Relaxed structures: Al0.5Ga0.5As0.5625P0.4375/In0.1875Al0.8125P on GaP0.5625Sb0.4375(001)

Each layer is strained to the substrate's lattice, and an alloy is one quasirandom cell.

Bulk Al0.5Ga0.5As0.5625P0.4375, strained in its (001) plane (8 Al, 9 As, 8 Ga and 7 P atoms), relaxed in r2SCAN+rVV10:
32
Lattice="8.1034 0 0 0 8.1034 0 0 0 10.8158" pbc="T T T"
Al 0.003 8.047 0.625
Al 0.044 4.103 0.687
Al 4.004 4.055 0.741
Ga 4.048 8.1 0.676
P 2.008 4.066 2.057
As 6.093 4.066 2.05
As 2.009 8.09 2.052
As 6.095 8.088 2.052
Al 6.131 2.033 3.418
Al 1.973 2.074 3.388
Ga 2.024 6.033 3.428
Al 6.08 6.069 3.462
P 0.007 2.046 4.747
As 4.045 2.044 4.736
P 0.008 6.059 4.745
P 4.043 6.056 4.74
Ga 0.008 8.097 6.009
Al 0.002 4.058 6.083
Ga 4.048 4.102 6.121
Ga 4.044 8.05 6.05
P 2.015 4.066 7.405
P 6.089 4.068 7.405
As 2.013 8.091 7.416
As 6.091 8.09 7.418
Ga 2.025 2.076 8.732
Al 6.08 2.084 8.739
Ga 1.98 6.03 8.77
Ga 6.125 6.023 8.78
As 0.006 2.047 10.133
As 4.046 2.051 10.13
P 0.008 6.052 10.126
As 4.045 6.054 10.13

Bulk In0.1875Al0.8125P, strained in its (001) plane (In0.1875Al0.8125P), relaxed in r2SCAN+rVV10:
{"group": "Pmm2", "cell": {"a": 8.103, "b": 8.103, "c": 10.663}, "sites": [["Al", "1a", 0, 0, 0.0629], ["Al", "1a", 0, 0, 0.5627], ["Al", "1b", 0, 0.5, 0.0632], ["Al", "1b", 0, 0.5, 0.5635], ["Al", "1c", 0.5, 0, 0.0614], ["Al", "4i", 0.2443, 0.2481, 0.3101], ["Al", "4i", 0.2444, 0.2482, 0.815], ["In", "1c", 0.5, 0, 0.5624], ["In", "1d", 0.5, 0.5, 0.0623], ["In", "1d", 0.5, 0.5, 0.5627], ["P", "2e", 0.2365, 0, 0.6936], ["P", "2e", 0.2486, 0, 0.1853], ["P", "2f", 0.2366, 0.5, 0.1933], ["P", "2f", 0.238, 0.5, 0.6959], ["P", "2g", 0, 0.2487, 0.4394], ["P", "2g", 0, 0.25, 0.9419], ["P", "2h", 0.5, 0.238, 0.9293], ["P", "2h", 0.5, 0.2501, 0.4207]]}

A superlattice of the two layers (34 Al, 13 As, 10 Ga, 4 In and 35 P atoms), relaxed in r2SCAN:
96
Lattice="8.1034 0 0 0 8.1034 0 0 0 32.2295" pbc="T T T"
Al 0.044 4.061 0.648
Al 0.003 8.091 0.612
Ga 4.048 8.102 0.638
Al 4.007 4.051 0.691
P 2.011 4.055 2.016
As 6.091 4.059 2.012
As 2.015 8.098 2.027
As 6.089 8.095 2.027
Al 6.124 2.037 3.394
Al 1.981 2.076 3.366
Ga 2.022 6.027 3.39
Al 6.083 6.064 3.422
P 0.007 2.049 4.718
As 4.046 2.046 4.721
P 0.007 6.056 4.714
P 4.045 6.052 4.708
Ga 4.044 8.045 6.028
Ga 0.007 8.097 5.983
Al 0.002 4.058 6.06
Ga 4.049 4.104 6.104
P 2.012 4.068 7.39
P 6.092 4.068 7.39
As 2.01 8.09 7.394
As 6.093 8.09 7.396
Ga 2.023 2.073 8.717
Al 6.082 2.081 8.724
Ga 1.976 6.033 8.757
Ga 6.128 6.026 8.766
As 0.005 2.046 10.126
As 4.047 2.044 10.116
P 0.007 6.053 10.12
As 4.045 6.063 10.115
Al 0.002 8.047 11.44
Al 0.043 4.104 11.5
Al 4.005 4.056 11.527
Ga 4.048 8.1 11.499
P 2.022 4.068 12.855
As 6.077 4.068 12.85
As 2.002 8.091 12.876
As 6.102 8.088 12.879
Al 6.119 2.046 14.233
Al 1.985 2.087 14.201
Ga 2.035 6.022 14.248
Al 6.067 6.058 14.282
P 0.008 2.135 15.538
P 0.006 5.974 15.542
As 4.043 2.031 15.573
P 4.043 6.069 15.595
In 0.012 -0.001 16.942
Al 0.002 4.058 16.95
Al 4.049 4.089 16.941
Al 4.04 8.064 16.931
P 2.043 4.059 18.261
P 6.06 4.061 18.256
P 2.141 8.097 18.343
P 5.963 8.097 18.322
Al 2.078 2.041 19.584
Al 6.024 2.038 19.576
Al 2.07 6.063 19.598
Al 6.033 6.067 19.591
P 8.101 2.024 20.76
P 8.102 6.08 20.779
P 4.053 2.036 20.968
P 4.053 6.069 20.972
In 0 0.005 22.29
Al 4.052 0.001 22.296
In 8.102 4.047 22.286
Al 4.053 4.051 22.286
P 2.127 0.001 23.712
P 5.977 0.001 23.712
P 2.139 4.05 23.688
P 5.964 4.05 23.687
Al 2.078 2.04 24.988
Al 6.027 2.04 24.986
Al 2.077 6.063 24.986
Al 6.027 6.063 24.984
P 8.102 2.122 26.193
P 8.102 5.981 26.193
P 4.054 2.024 26.356
P 4.054 6.079 26.357
In 8.098 -0.001 27.613
Al -0.001 4.051 27.597
Al 4.056 0.001 27.663
Al 4.053 4.05 27.651
P 2.017 4.05 28.935
P 6.087 4.05 28.94
P 2.114 0 29.027
P 5.989 0.001 29.049
Al 2.037 2.042 30.271
Al 6.068 2.052 30.29
Al 2.041 6.06 30.265
Al 6.063 6.05 30.283
P 0.009 6.067 31.549
P 0.01 2.034 31.567
P 4.042 2.052 31.591
P 4.043 6.049 31.589
